Relaxed structures from a DFT study of P on Ta's site at the 1/2⟨111⟩ screw dislocation in Ta (Im-3m)

They can include metastable forms and reference structures, such as a clean host or a free molecule. Learned potentials proposed many of the starting structures, and made any amorphous part.

The defect in the dipole's cell (PTa404), relaxed in PBEsol with the first 213 atoms held:
405
Lattice="20.1175 -20.9409 1.3583 20.1175 20.9409 -1.3583 0 0 8.5265" pbc="T T T"
Ta 20.804 17.443 -1.094
Ta 27.516 10.471 -0.531
Ta 23.479 8.151 -0.363
Ta 23.48 12.792 -0.355
Ta 19.458 5.823 -0.274
Ta 19.476 1.164 -0.065
Ta 15.485 -1.178 0.117
Ta 10.098 3.543 0.249
Ta 4.705 -1.177 0.336
Ta 30.211 5.833 0.265
Ta 11.452 -3.509 0.509
Ta 26.17 8.152 0.489
Ta 26.17 12.791 0.496
Ta 11.443 -8.153 0.598
Ta 22.138 10.472 0.596
Ta 8.746 1.156 0.714
Ta 4.737 3.485 0.741
Ta 22.137 5.828 0.661
Ta 22.138 15.115 0.682
Ta 18.129 3.491 0.756
Ta 7.401 -5.836 0.891
Ta 14.124 1.143 0.868
Ta 18.154 -1.172 1.024
Ta 32.905 5.837 1.008
Ta 18.167 -15.114 1.217
Ta 3.366 -3.504 1.169
Ta 7.351 -1.213 1.179
Ta 18.167 -10.471 1.303
Ta 14.141 -3.52 1.258
Ta 28.863 8.154 1.301
Ta 14.135 -12.79 1.402
Ta 14.135 -8.151 1.41
Ta 3.385 1.16 1.489
Ta 12.771 3.489 1.484
Ta 24.823 5.833 1.543
Ta 24.824 10.471 1.48
Ta 10.094 -10.47 1.628
Ta 10.095 -5.832 1.634
Ta 10.096 -1.192 1.639
Ta 16.785 5.818 1.579
Ta 20.797 8.15 1.568
Ta 20.796 12.794 1.581
Ta 24.825 15.109 1.56
Ta 20.803 3.499 1.711
Ta 20.804 17.443 1.748
Ta 16.803 1.158 1.829
Ta 20.829 -19.777 1.908
Ta 7.421 3.49 1.853
Ta 6.049 -3.521 2.023
Ta 16.822 -17.436 2.087
Ta 20.845 -15.119 2.147
Ta 16.823 -3.507 2.117
Ta 12.84 -1.213 2.105
Ta 31.56 8.154 2.078
Ta 16.825 -12.791 2.253
Ta 16.826 -8.151 2.261
Ta 2.035 -1.172 2.281
Ta 27.516 10.471 2.311
Ta 12.789 -10.47 2.43
Ta 12.789 -5.837 2.379
Ta 6.066 1.143 2.444
Ta 27.517 5.838 2.362
Ta 38.271 1.172 2.46
Ta 23.479 8.151 2.48
Ta 23.48 12.792 2.488
Ta 11.444 1.152 2.59
Ta 15.453 3.483 2.594
Ta 19.458 5.823 2.568
Ta 8.746 -8.153 2.663
Ta 8.739 -3.509 2.764
Ta 19.476 1.164 2.777
Ta 19.501 -17.442 2.993
Ta 15.485 -1.178 2.959
Ta 10.098 3.543 3.091
Ta 30.211 5.833 3.107
Ta 15.48 -15.108 3.181
Ta 19.509 -12.793 3.16
Ta 15.482 -5.833 3.197
Ta 4.705 -1.177 3.178
Ta 15.481 -10.47 3.261
Ta 26.17 8.152 3.331
Ta 26.17 12.791 3.339
Ta 11.443 -8.153 3.44
Ta 11.452 -3.509 3.352
Ta 22.138 10.472 3.438
Ta 22.137 5.828 3.503
Ta 22.138 15.115 3.524
Ta 8.746 1.156 3.556
Ta 4.737 3.485 3.583
Ta 18.129 3.491 3.598
Ta 7.401 -5.836 3.733
Ta 14.124 1.143 3.71
Ta 32.905 5.837 3.85
Ta 22.175 -17.45 3.944
Ta 18.154 -1.172 3.866
Ta 3.366 -3.504 4.011
Ta 7.351 -1.213 4.021
Ta 18.167 -15.114 4.059
Ta 18.167 -10.471 4.145
Ta 14.141 -3.52 4.1
Ta 28.863 8.154 4.143
Ta 14.135 -12.79 4.245
Ta 14.135 -8.151 4.252
Ta 3.385 1.16 4.331
Ta 12.771 3.489 4.326
Ta 24.824 10.471 4.322
Ta 16.785 5.818 4.422
Ta 24.823 5.833 4.386
Ta 20.797 8.15 4.41
Ta 20.796 12.794 4.423
Ta 24.825 15.109 4.402
Ta 10.094 -10.47 4.47
Ta 10.095 -5.832 4.476
Ta 10.096 -1.192 4.481
Ta 20.803 3.499 4.553
Ta 20.804 17.443 4.59
Ta 16.803 1.158 4.671
Ta 7.421 3.49 4.695
Ta 20.829 -19.777 4.751
Ta 16.822 -17.436 4.93
Ta 6.049 -3.521 4.865
Ta 12.84 -1.213 4.947
Ta 31.56 8.154 4.92
Ta 20.845 -15.119 4.989
Ta 16.823 -3.507 4.959
Ta 16.824 -12.791 5.095
Ta 16.826 -8.151 5.103
Ta 2.035 -1.172 5.123
Ta 12.789 -5.837 5.221
Ta 27.517 5.837 5.204
Ta 27.516 10.471 5.153
Ta 12.789 -10.47 5.272
Ta 6.066 1.143 5.286
Ta 38.271 1.172 5.302
Ta 23.479 8.151 5.322
Ta 23.48 12.792 5.33
Ta 11.444 1.152 5.432
Ta 15.453 3.483 5.436
Ta 19.458 5.823 5.41
Ta 8.746 -8.153 5.505
Ta 8.739 -3.509 5.606
Ta 19.476 1.164 5.619
Ta 19.501 -17.442 5.835
Ta 15.485 -1.178 5.801
Ta 10.098 3.543 5.934
Ta 30.211 5.833 5.949
Ta 15.48 -15.108 6.023
Ta 19.509 -12.793 6.002
Ta 15.482 -5.833 6.039
Ta 4.705 -1.177 6.02
Ta 15.481 -10.47 6.103
Ta 11.452 -3.509 6.194
Ta 26.17 8.152 6.173
Ta 26.17 12.791 6.181
Ta 11.443 -8.153 6.282
Ta 22.137 5.828 6.345
Ta 22.138 10.472 6.28
Ta 8.746 1.156 6.398
Ta 4.736 3.485 6.425
Ta 18.129 3.491 6.441
Ta 22.138 15.115 6.365
Ta 7.401 -5.836 6.575
Ta 14.124 1.143 6.553
Ta 18.154 -1.172 6.708
Ta 32.905 5.837 6.692
Ta 22.175 -17.45 6.786
Ta 18.167 -15.114 6.901
Ta 3.366 -3.504 6.854
Ta 14.141 -3.52 6.942
Ta 7.351 -1.213 6.863
Ta 18.167 -10.471 6.987
Ta 28.863 8.154 6.985
Ta 14.135 -12.79 7.087
Ta 14.135 -8.151 7.094
Ta 3.385 1.16 7.173
Ta 12.771 3.489 7.168
Ta 24.823 5.833 7.227
Ta 24.824 10.471 7.163
Ta 24.825 15.109 7.244
Ta 10.094 -10.47 7.313
Ta 10.095 -5.832 7.318
Ta 10.096 -1.192 7.323
Ta 16.785 5.818 7.263
Ta 20.797 8.15 7.252
Ta 20.796 12.794 7.264
Ta 20.803 3.499 7.395
Ta 16.803 1.158 7.513
Ta 7.421 3.49 7.536
Ta 20.829 -19.777 7.593
Ta 6.049 -3.521 7.707
Ta 16.822 -17.436 7.772
Ta 20.845 -15.119 7.831
Ta 16.823 -3.507 7.802
Ta 12.839 -1.213 7.789
Ta 31.56 8.154 7.762
Ta 16.824 -12.791 7.938
Ta 16.826 -8.151 7.946
Ta 2.035 -1.172 7.965
Ta 27.517 5.838 8.046
Ta 12.789 -10.47 8.114
Ta 12.789 -5.837 8.063
Ta 6.066 1.143 8.128
Ta 38.271 1.173 8.144
Ta 8.746 -8.153 8.347
Ta 11.444 1.152 8.274
Ta 15.453 3.483 8.277
Ta 8.739 -3.509 8.448
Ta 19.501 -17.442 8.678
Ta 19.508 -12.793 8.845
Ta 15.48 -15.108 8.865
Ta 15.481 -10.47 8.946
Ta 15.482 -5.833 8.882
Ta 22.175 -17.45 9.629
Ta 11.424 10.488 -0.576
Ta 15.442 8.145 -0.396
Ta 15.447 12.8 -0.359
Ta 19.456 10.472 -0.335
Ta 23.482 3.508 -0.223
Ta 19.46 15.121 -0.24
Ta 34.256 3.518 -0.124
Ta 6.075 5.819 -0.02
Ta 19.475 19.778 -0.006
Ta 27.619 -3.607 0.318
Ta 30.204 1.178 0.273
Ta 10.092 8.16 0.27
Ta 36.919 -1.16 0.419
Ta 14.112 5.818 0.535
Ta 14.098 10.476 0.504
Ta 26.166 3.516 0.631
Ta 18.117 8.147 0.612
Ta 18.119 12.795 0.633
Ta 32.953 1.208 0.718
Ta 18.13 17.453 0.808
Ta 31.631 -5.822 0.907
Ta 22.157 1.169 0.865
Ta 26.19 -1.172 0.988
Ta 22.193 -3.499 1.122
Ta 8.749 5.831 1.104
Ta 18.173 -5.827 1.234
Ta 35.572 -3.485 1.186
Ta 31.569 -1.161 1.223
Ta 22.191 -12.794 1.274
Ta 22.204 -8.136 1.279
Ta 26.207 -10.455 1.406
Ta 26.221 -5.815 1.351
Ta 28.852 3.504 1.387
Ta 12.769 8.149 1.381
Ta 12.763 12.807 1.438
Ta 16.775 10.473 1.531
Ta 35.6 1.175 1.566
Ta 16.787 15.125 1.63
Ta 30.224 -8.12 1.68
Ta 30.244 -3.545 1.747
Ta 24.827 1.168 1.763
Ta 34.259 -5.815 1.981
Ta 20.835 -1.167 1.952
Ta 31.564 3.503 1.978
Ta 24.877 -3.495 2.093
Ta 28.841 -1.158 2.068
Ta 20.856 -10.467 2.231
Ta 20.85 -5.821 2.161
Ta 24.868 -12.789 2.284
Ta 24.887 -8.132 2.273
Ta 34.24 -1.151 2.319
Ta 11.441 5.826 2.254
Ta 11.426 10.478 2.271
Ta 15.44 8.146 2.446
Ta 28.874 -10.448 2.502
Ta 19.455 10.473 2.508
Ta 15.435 12.801 2.483
Ta 28.876 -5.819 2.554
Ta 27.47 1.202 2.615
Ta 23.483 3.504 2.618
Ta 19.46 15.121 2.603
Ta 34.255 3.517 2.719
Ta 6.075 5.814 2.821
Ta 19.474 19.777 2.836
Ta 23.506 -1.164 2.884
Ta 19.503 -3.499 3.022
Ta 32.885 -3.501 2.961
Ta 23.522 -15.122 3.131
Ta 23.522 -5.817 3.137
Ta 30.202 1.187 3.112
Ta 10.092 8.148 3.113
Ta 23.531 -10.465 3.21
Ta 19.511 -8.149 3.166
Ta 27.538 -3.487 3.185
Ta 36.918 -1.161 3.262
Ta 14.097 10.479 3.346
Ta 27.536 -12.79 3.355
Ta 27.538 -8.125 3.355
Ta 14.114 5.816 3.377
Ta 26.165 3.521 3.47
Ta 18.116 8.147 3.454
Ta 18.114 12.798 3.476
Ta 32.95 1.204 3.56
Ta 31.535 -5.815 3.746
Ta 22.148 1.173 3.706
Ta 18.126 17.45 3.651
Ta 26.169 -1.144 3.827
Ta 8.748 5.826 3.947
Ta 22.176 -3.49 3.965
Ta 35.559 -3.487 4.03
Ta 22.186 -12.795 4.115
Ta 22.188 -8.145 4.122
Ta 18.169 -5.827 4.078
Ta 31.554 -1.165 4.056
Ta 26.198 -10.467 4.247
Ta 26.202 -5.803 4.194
Ta 28.855 3.513 4.229
Ta 12.767 8.148 4.222
Ta 12.743 12.81 4.281
Ta 35.596 1.173 4.408
Ta 16.773 10.473 4.372
Ta 30.179 -8.123 4.538
Ta 16.778 15.126 4.473
Ta 30.167 -3.549 4.602
Ta 24.813 1.185 4.6
Ta 34.217 -5.811 4.809
Ta 20.829 -1.164 4.795
Ta 31.568 3.503 4.821
Ta 24.832 -3.481 4.933
Ta 28.842 -1.105 4.904
Ta 20.851 -5.821 5.004
Ta 24.86 -12.802 5.121
Ta 20.851 -10.468 5.075
Ta 24.851 -8.133 5.122
Ta 11.44 5.826 5.096
Ta 11.429 10.468 5.106
Ta 34.23 -1.158 5.16
Ta 28.883 -10.474 5.339
Ta 15.44 8.144 5.288
Ta 19.455 10.472 5.349
Ta 15.434 12.801 5.323
Ta 19.458 15.121 5.444
Ta 28.803 -5.815 5.529
Ta 27.463 1.224 5.457
Ta 23.481 3.509 5.461
Ta 34.257 3.517 5.561
Ta 23.498 -1.155 5.727
Ta 6.077 5.817 5.664
Ta 19.474 19.777 5.677
Ta 32.85 -3.506 5.802
Ta 19.503 -3.499 5.867
Ta 23.52 -15.122 5.975
Ta 19.509 -8.146 6.01
Ta 23.522 -5.814 5.979
Ta 27.474 -3.394 5.991
Ta 30.202 1.187 5.958
Ta 10.092 8.153 5.958
Ta 23.528 -10.468 6.054
Ta 36.914 -1.163 6.103
Ta 27.533 -12.792 6.198
Ta 27.489 -8.205 6.171
Ta 14.113 5.816 6.219
Ta 14.103 10.471 6.187
Ta 26.166 3.522 6.316
Ta 18.116 8.148 6.296
Ta 18.119 12.796 6.317
Ta 32.949 1.201 6.401
Ta 22.15 1.173 6.55
Ta 18.13 17.452 6.492
Ta 31.515 -5.837 6.59
Ta 26.164 -1.118 6.679
Ta 22.183 -3.491 6.811
Ta 8.749 5.828 6.789
Ta 18.169 -5.827 6.92
Ta 35.555 -3.489 6.871
Ta 31.549 -1.168 6.897
Ta 22.188 -12.792 6.958
Ta 22.194 -8.142 6.965
Ta 26.232 -5.806 7.023
Ta 26.194 -10.47 7.105
Ta 28.854 3.509 7.074
Ta 12.769 8.151 7.069
Ta 12.779 12.792 7.115
Ta 35.597 1.173 7.249
Ta 16.778 10.472 7.215
Ta 16.789 15.124 7.31
Ta 30.184 -8.141 7.365
Ta 30.171 -3.596 7.427
Ta 24.821 1.178 7.45
Ta 20.831 -1.165 7.639
Ta 34.223 -5.817 7.651
Ta 31.565 3.501 7.663
Ta 20.856 -5.822 7.848
Ta 24.887 -3.493 7.787
Ta 28.851 -1.16 7.76
Ta 20.851 -10.469 7.918
Ta 11.439 5.829 7.938
Ta 24.865 -12.792 7.966
Ta 24.893 -8.132 7.97
Ta 34.237 -1.152 7.999
Ta 28.868 -10.451 8.19
Ta 27.474 1.2 8.305
P 29.193 -5.907 8.436
Ta 32.889 -3.49 8.637
Ta 23.512 -1.17 8.575
Ta 19.508 -3.499 8.708
Ta 23.52 -15.123 8.817
Ta 23.551 -5.816 8.812
Ta 23.533 -10.462 8.9
Ta 19.515 -8.149 8.851
Ta 27.537 -12.786 9.042
Ta 27.581 -8.073 9.018

The defect in the dipole's cell (PTa404), relaxed in PBEsol with the first 213 atoms held:
405
Lattice="20.1175 -20.9409 1.3583 20.1175 20.9409 -1.3583 0 0 8.5265" pbc="T T T"
Ta 20.804 17.443 -1.094
Ta 27.516 10.471 -0.531
Ta 15.443 8.143 -0.408
Ta 23.479 8.151 -0.363
Ta 15.443 12.799 -0.393
Ta 23.48 12.792 -0.355
Ta 19.458 5.823 -0.274
Ta 19.456 10.471 -0.34
Ta 23.482 3.508 -0.218
Ta 19.46 15.12 -0.248
Ta 19.476 1.164 -0.065
Ta 19.476 19.778 -0.01
Ta 10.098 3.543 0.249
Ta 4.705 -1.177 0.336
Ta 30.21 1.193 0.26
Ta 30.211 5.833 0.265
Ta 36.921 -1.159 0.41
Ta 11.452 -3.509 0.509
Ta 14.115 5.815 0.529
Ta 26.17 8.152 0.489
Ta 14.104 10.471 0.475
Ta 26.17 12.791 0.496
Ta 26.166 3.521 0.641
Ta 18.118 8.146 0.607
Ta 22.138 10.472 0.596
Ta 18.118 12.797 0.62
Ta 8.746 1.156 0.714
Ta 32.955 1.214 0.72
Ta 22.137 5.828 0.661
Ta 22.138 15.115 0.682
Ta 18.129 3.491 0.756
Ta 18.13 17.451 0.797
Ta 7.401 -5.836 0.891
Ta 14.124 1.143 0.868
Ta 22.152 1.173 0.875
Ta 3.366 -3.504 1.169
Ta 35.57 -3.484 1.158
Ta 7.351 -1.213 1.179
Ta 31.56 -1.156 1.185
Ta 28.863 8.154 1.301
Ta 28.854 3.51 1.389
Ta 12.771 8.145 1.365
Ta 12.771 12.797 1.38
Ta 12.771 3.489 1.484
Ta 24.823 5.833 1.543
Ta 16.779 10.472 1.513
Ta 24.824 10.471 1.48
Ta 10.095 -5.832 1.634
Ta 10.096 -1.192 1.639
Ta 16.785 5.818 1.579
Ta 20.797 8.15 1.568
Ta 20.796 12.794 1.581
Ta 16.786 15.125 1.607
Ta 24.825 15.109 1.56
Ta 20.803 3.499 1.711
Ta 20.804 17.443 1.748
Ta 16.803 1.158 1.829
Ta 24.821 1.179 1.782
Ta 34.231 -5.815 1.916
Ta 6.049 -3.521 2.023
Ta 31.567 3.509 1.977
Ta 12.84 -1.213 2.105
Ta 28.862 -1.151 2.151
Ta 2.035 -1.172 2.281
Ta 34.24 -1.143 2.297
Ta 27.516 10.471 2.311
Ta 27.517 5.838 2.362
Ta 15.443 8.143 2.435
Ta 15.443 12.799 2.449
Ta 23.479 8.151 2.48
Ta 19.456 10.471 2.502
Ta 23.48 12.792 2.488
Ta 11.444 1.152 2.59
Ta 27.466 1.213 2.636
Ta 15.453 3.483 2.594
Ta 23.482 3.508 2.624
Ta 19.458 5.823 2.568
Ta 19.46 15.12 2.594
Ta 8.746 -8.153 2.663
Ta 8.739 -3.509 2.764
Ta 19.476 1.164 2.777
Ta 19.476 19.778 2.833
Ta 32.885 -3.49 2.888
Ta 30.21 1.193 3.102
Ta 10.098 3.543 3.091
Ta 30.211 5.833 3.107
Ta 4.705 -1.177 3.178
Ta 36.921 -1.159 3.252
Ta 26.17 8.152 3.331
Ta 14.104 10.471 3.317
Ta 26.17 12.791 3.339
Ta 11.452 -3.509 3.352
Ta 14.115 5.815 3.371
Ta 18.118 8.146 3.449
Ta 22.138 10.472 3.438
Ta 26.166 3.521 3.483
Ta 22.137 5.828 3.503
Ta 18.118 12.796 3.462
Ta 22.138 15.115 3.524
Ta 8.746 1.156 3.556
Ta 32.955 1.214 3.562
Ta 18.129 3.491 3.598
Ta 18.13 17.451 3.639
Ta 7.401 -5.836 3.733
Ta 14.124 1.143 3.71
Ta 22.152 1.173 3.717
Ta 3.366 -3.504 4.011
Ta 35.569 -3.484 4
Ta 7.351 -1.213 4.021
Ta 31.56 -1.156 4.027
Ta 28.863 8.154 4.143
Ta 28.854 3.51 4.232
Ta 12.771 8.145 4.207
Ta 12.771 12.797 4.222
Ta 12.771 3.489 4.326
Ta 24.824 10.471 4.322
Ta 16.785 5.818 4.422
Ta 24.823 5.833 4.386
Ta 20.797 8.15 4.41
Ta 16.779 10.472 4.355
Ta 20.796 12.794 4.423
Ta 16.786 15.125 4.449
Ta 24.825 15.109 4.402
Ta 10.095 -5.832 4.476
Ta 10.096 -1.192 4.481
Ta 24.821 1.179 4.624
Ta 20.803 3.499 4.553
Ta 20.804 17.443 4.59
Ta 16.803 1.158 4.671
Ta 34.231 -5.815 4.759
Ta 31.567 3.509 4.819
Ta 6.049 -3.521 4.865
Ta 12.84 -1.213 4.947
Ta 28.862 -1.152 4.993
Ta 2.035 -1.172 5.123
Ta 34.24 -1.143 5.139
Ta 27.517 5.837 5.204
Ta 27.516 10.471 5.153
Ta 15.443 8.143 5.277
Ta 23.479 8.151 5.322
Ta 19.456 10.471 5.344
Ta 15.443 12.799 5.292
Ta 23.48 12.792 5.33
Ta 11.444 1.152 5.432
Ta 15.453 3.483 5.436
Ta 19.458 5.823 5.41
Ta 19.46 15.12 5.436
Ta 8.746 -8.153 5.505
Ta 27.466 1.213 5.478
Ta 23.482 3.508 5.466
Ta 8.739 -3.509 5.606
Ta 19.476 1.164 5.619
Ta 32.885 -3.489 5.73
Ta 19.476 19.778 5.675
Ta 30.21 1.193 5.944
Ta 10.098 3.543 5.934
Ta 30.211 5.833 5.949
Ta 4.705 -1.177 6.02
Ta 36.921 -1.159 6.094
Ta 11.452 -3.509 6.194
Ta 14.115 5.815 6.213
Ta 26.17 8.152 6.173
Ta 14.104 10.471 6.159
Ta 26.17 12.791 6.181
Ta 26.166 3.521 6.325
Ta 22.137 5.828 6.345
Ta 18.118 8.146 6.291
Ta 22.138 10.472 6.28
Ta 18.118 12.796 6.304
Ta 8.746 1.156 6.398
Ta 32.955 1.214 6.405
Ta 18.129 3.491 6.441
Ta 22.138 15.115 6.365
Ta 18.13 17.451 6.481
Ta 7.401 -5.836 6.575
Ta 14.124 1.143 6.553
Ta 22.152 1.173 6.559
Ta 35.569 -3.484 6.842
Ta 3.366 -3.504 6.854
Ta 7.351 -1.213 6.863
Ta 31.56 -1.156 6.869
Ta 12.771 8.145 7.049
Ta 28.863 8.154 6.985
Ta 28.854 3.51 7.073
Ta 12.771 12.797 7.063
Ta 12.771 3.489 7.168
Ta 24.823 5.833 7.227
Ta 16.779 10.472 7.197
Ta 24.824 10.471 7.163
Ta 24.825 15.109 7.244
Ta 10.095 -5.832 7.318
Ta 10.096 -1.192 7.323
Ta 16.785 5.818 7.263
Ta 20.797 8.15 7.252
Ta 20.796 12.794 7.264
Ta 16.786 15.125 7.291
Ta 20.803 3.499 7.395
Ta 16.803 1.158 7.513
Ta 24.821 1.179 7.466
Ta 34.231 -5.815 7.6
Ta 6.049 -3.521 7.707
Ta 31.567 3.509 7.661
Ta 12.839 -1.213 7.789
Ta 28.862 -1.152 7.835
Ta 2.035 -1.172 7.965
Ta 34.24 -1.143 7.981
Ta 27.517 5.838 8.046
Ta 8.746 -8.153 8.347
Ta 11.444 1.152 8.274
Ta 27.466 1.213 8.32
Ta 15.453 3.483 8.277
Ta 8.739 -3.509 8.448
Ta 32.885 -3.489 8.572
Ta 11.431 10.471 -0.6
Ta 34.257 3.521 -0.127
Ta 6.067 5.823 -0.01
Ta 15.486 -1.181 0.115
Ta 10.092 8.146 0.265
Ta 27.531 -3.491 0.417
Ta 27.525 -8.146 0.54
Ta 11.441 -8.153 0.6
Ta 4.732 3.49 0.745
Ta 31.555 -5.826 0.796
Ta 18.155 -1.173 1.022
Ta 26.181 -1.143 1.032
Ta 32.907 5.839 1.009
Ta 22.171 -3.497 1.143
Ta 8.745 5.827 1.106
Ta 18.164 -15.112 1.201
Ta 18.166 -5.83 1.224
Ta 22.166 -12.779 1.283
Ta 18.183 -10.471 1.33
Ta 22.167 -8.162 1.3
Ta 14.14 -3.521 1.256
Ta 14.138 -12.79 1.408
Ta 26.198 -10.47 1.428
Ta 14.138 -8.152 1.416
Ta 26.183 -5.822 1.377
Ta 3.384 1.161 1.489
Ta 10.096 -10.47 1.631
Ta 30.209 -8.147 1.638
Ta 35.602 1.18 1.561
Ta 30.206 -3.544 1.651
Ta 20.829 -19.773 1.906
Ta 7.419 3.491 1.855
Ta 20.829 -1.167 1.963
Ta 16.821 -17.437 2.078
Ta 20.848 -15.114 2.134
Ta 16.823 -3.506 2.11
Ta 31.562 8.156 2.079
Ta 20.85 -5.828 2.165
Ta 24.848 -3.488 2.152
Ta 11.44 5.825 2.249
Ta 11.428 10.471 2.242
Ta 16.825 -12.78 2.255
Ta 24.841 -12.787 2.304
Ta 20.829 -10.472 2.312
Ta 16.826 -8.163 2.266
Ta 24.841 -8.154 2.321
Ta 12.799 -10.47 2.433
Ta 12.791 -5.839 2.38
Ta 6.064 1.145 2.445
Ta 28.871 -10.471 2.503
Ta 28.859 -5.827 2.495
Ta 38.274 1.175 2.456
Ta 34.259 3.525 2.717
Ta 6.071 5.819 2.83
Ta 23.501 -1.159 2.913
Ta 19.5 -17.434 2.984
Ta 19.501 -3.507 3.023
Ta 15.486 -1.181 2.958
Ta 23.517 -15.122 3.134
Ta 19.491 -12.829 3.121
Ta 19.492 -8.116 3.136
Ta 10.094 8.144 3.107
Ta 15.487 -15.104 3.175
Ta 15.489 -5.837 3.194
Ta 23.517 -5.82 3.164
Ta 15.496 -10.471 3.275
Ta 23.503 -10.472 3.259
Ta 27.532 -3.49 3.26
Ta 27.527 -12.793 3.367
Ta 11.444 -8.155 3.442
Ta 27.526 -8.148 3.382
Ta 31.555 -5.826 3.637
Ta 4.733 3.492 3.589
Ta 32.907 5.838 3.85
Ta 22.172 -17.44 3.944
Ta 18.157 -1.175 3.864
Ta 26.18 -1.144 3.874
Ta 8.747 5.826 3.95
Ta 22.174 -3.5 3.987
Ta 18.17 -15.105 4.057
Ta 22.168 -12.781 4.122
Ta 22.167 -8.163 4.14
Ta 18.172 -5.837 4.081
Ta 14.143 -3.524 4.099
Ta 14.146 -12.787 4.249
Ta 18.254 -10.47 4.175
Ta 26.186 -5.819 4.217
Ta 26.189 -10.471 4.276
Ta 14.146 -8.153 4.256
Ta 3.383 1.163 4.331
Ta 35.601 1.179 4.403
Ta 10.095 -10.47 4.472
Ta 30.211 -8.144 4.48
Ta 30.206 -3.544 4.493
Ta 20.83 -19.772 4.748
Ta 7.42 3.492 4.698
Ta 20.829 -1.168 4.805
Ta 16.828 -17.43 4.921
Ta 31.563 8.153 4.921
Ta 20.842 -15.093 4.979
Ta 20.844 -5.849 5.009
Ta 16.829 -3.514 4.952
Ta 24.849 -3.49 4.997
Ta 16.852 -12.775 5.095
Ta 24.859 -12.795 5.142
P 21.072 -10.478 5.139
Ta 16.853 -8.168 5.105
Ta 11.44 5.826 5.091
Ta 11.429 10.471 5.085
Ta 24.858 -8.146 5.158
Ta 12.791 -5.838 5.221
Ta 12.797 -10.47 5.278
Ta 28.873 -10.471 5.341
Ta 28.861 -5.826 5.338
Ta 6.063 1.146 5.287
Ta 38.271 1.176 5.299
Ta 34.259 3.522 5.558
Ta 6.067 5.82 5.673
Ta 19.505 -17.43 5.828
Ta 15.485 -1.18 5.801
Ta 23.5 -1.161 5.755
Ta 19.506 -3.511 5.867
Ta 10.093 8.145 5.949
Ta 15.488 -15.101 6.016
Ta 23.509 -15.105 5.975
Ta 19.534 -12.721 5.97
Ta 19.537 -8.222 5.986
Ta 15.49 -5.841 6.034
Ta 23.51 -5.836 6.004
Ta 15.489 -10.47 6.1
Ta 23.564 -10.471 6.101
Ta 27.533 -3.491 6.102
Ta 27.533 -12.797 6.209
Ta 27.532 -8.145 6.223
Ta 11.446 -8.152 6.283
Ta 4.733 3.489 6.428
Ta 31.555 -5.826 6.48
Ta 18.154 -1.176 6.706
Ta 26.18 -1.145 6.716
Ta 32.907 5.838 6.691
Ta 22.173 -17.435 6.783
Ta 22.174 -3.504 6.827
Ta 8.745 5.826 6.792
Ta 18.173 -15.1 6.886
Ta 18.174 -5.841 6.91
Ta 14.143 -3.521 6.94
Ta 22.187 -12.771 6.96
Ta 18.126 -10.471 7.032
Ta 22.191 -8.165 6.98
Ta 14.141 -12.785 7.09
Ta 26.217 -10.47 7.124
Ta 14.141 -8.156 7.098
Ta 26.183 -5.819 7.061
Ta 3.384 1.162 7.172
Ta 35.602 1.179 7.244
Ta 10.097 -10.47 7.313
Ta 30.21 -8.145 7.322
Ta 30.207 -3.543 7.335
Ta 7.418 3.492 7.54
Ta 20.829 -19.77 7.59
Ta 20.829 -1.17 7.647
Ta 16.827 -17.427 7.765
Ta 20.84 -15.092 7.816
Ta 20.842 -5.848 7.846
Ta 16.828 -3.516 7.797
Ta 24.849 -3.486 7.836
Ta 31.559 8.153 7.764
Ta 16.831 -12.793 7.936
Ta 20.837 -10.468 7.901
Ta 16.832 -8.149 7.945
Ta 11.44 5.826 7.934
Ta 24.85 -12.788 7.986
Ta 24.851 -8.152 8.002
Ta 12.785 -10.47 8.121
Ta 12.791 -5.839 8.062
Ta 6.064 1.144 8.129
Ta 38.272 1.173 8.14
Ta 28.872 -10.471 8.186
Ta 28.86 -5.826 8.18
Ta 23.501 -1.159 8.596
Ta 19.503 -17.433 8.666
Ta 19.504 -3.508 8.704
Ta 23.513 -15.12 8.825
Ta 19.509 -12.769 8.823
Ta 19.509 -8.172 8.839
Ta 15.482 -15.104 8.858
Ta 23.508 -10.47 8.937
Ta 15.484 -5.838 8.876
Ta 23.514 -5.82 8.855
Ta 15.478 -10.471 8.959
Ta 27.526 -12.796 9.051
Ta 22.17 -17.442 9.626
